Relaxed crystal structures

CoBrCl (Pna21), relaxed in r2SCAN+U+rVV10:
{"group": "Pna2_1", "cell": {"a": 6.502, "b": 7.779, "c": 6.292}, "sites": [["Co", "4a", 0.0879, 0.1314, 0], ["Br", "4a", 0.0813, 0.1287, 0.3849], ["Cl", "4a", 0.081, 0.6305, 0.3812]]}

CsCoBr3 (P63/mmc), relaxed in r2SCAN+U+rVV10:
{"group": "P6_3/mmc", "cell": {"a": 7.498, "c": 6.264}, "sites": [["Cs", "2d", "1/3", "2/3", 0.75], ["Co", "2a", 0, 0, 0], ["Br", "6h", 0.1605, 0.321, 0.25]]}

CoBr2 (Pnnm), relaxed in r2SCAN+U+rVV10:
{"group": "Pnnm", "cell": {"a": 5.901, "b": 6.363, "c": 3.819}, "sites": [["Co", "2a", 0, 0, 0], ["Br", "4g", 0.2678, 0.3391, 0]]}

CoBrCl (I212121), relaxed in r2SCAN+U+rVV10:
{"group": "I2_12_12_1", "cell": {"a": 5.537, "b": 5.535, "c": 10.42}, "sites": [["Co", "4c", 0, 0.25, 0.1199], ["Br", "4a", 0.2593, 0, 0.25], ["Cl", "4b", 0.25, 0.4876, 0]]}

CoIBr (I212121), relaxed in r2SCAN+U+rVV10:
{"group": "I2_12_12_1", "cell": {"a": 5.974, "b": 6.043, "c": 10.877}, "sites": [["Co", "4c", 0, 0.25, 0.1182], ["I", "4a", 0.2601, 0, 0.25], ["Br", "4b", 0.25, 0.4845, 0]]}

CoIBr (I212121), relaxed in PBE0:
{"group": "I2_12_12_1", "cell": {"a": 6.266, "b": 6.54, "c": 10.867}, "sites": [["Co", "4c", 0, 0.25, 0.1198], ["I", "4a", 0.2344, 0, 0.25], ["Br", "4b", 0.25, 0.4532, 0]]}

CoIBr (I4122), relaxed in r2SCAN+U+rVV10:
{"group": "I4_122", "cell": {"a": 5.893, "c": 23.681}, "sites": [["Co", "8c", 0, 0, 0.0656], ["Br", "8d", 0.225, 0.225, 0], ["I", "8f", 0.7277, 0.25, 0.125]]}

Co2IBr2Cl (P2221), relaxed in r2SCAN+U+rVV10:
{"group": "P222_1", "cell": {"a": 5.897, "b": 10.371, "c": 5.861}, "sites": [["Co", "2c", 0, 0.8584, 0.25], ["Co", "2d", 0.5, 0.6118, 0.25], ["I", "2a", 0.2651, 0, 0], ["Br", "4e", 0.2412, 0.7294, 0.4941], ["Cl", "2b", 0.2783, 0.5, 0]]}

AgCoBr3 (R3c), relaxed in r2SCAN+U+rVV10:
{"group": "R3c", "cell": {"a": 6.886, "c": 17.508}, "sites": [["Ag", "6a", 0, 0, 0.305], ["Co", "6a", 0, 0, 0.0268], ["Br", "18b", 0.0487, 0.3376, 0.1059]]}

CoBr2 (I-42d), relaxed in r2SCAN:
{"group": "I-42d", "cell": {"a": 5.843, "c": 10.543}, "sites": [["Co", "4a", 0, 0, 0], ["Br", "8d", 0.2348, 0.25, 0.125]]}

Co4I3Br3Cl2 (P2), relaxed in r2SCAN+U+rVV10:
{"group": "P2", "cell": {"a": 5.932, "b": 5.89, "c": 10.652, "beta": 89.16}, "sites": [["Co", "2e", 0.2547, 0.01, 0.8625], ["Co", "2e", 0.2607, 0.4945, 0.6285], ["I", "1a", 0, 0.2712, 0], ["I", "1c", 0.5, 0.7459, 0], ["I", "1b", 0, 0.2317, 0.5], ["Br", "1d", 0.5, 0.7364, 0.5], ["Br", "2e", 0.0187, 0.752, 0.7454], ["Cl", "2e", 0.4751, 0.2505, 0.7444]]}
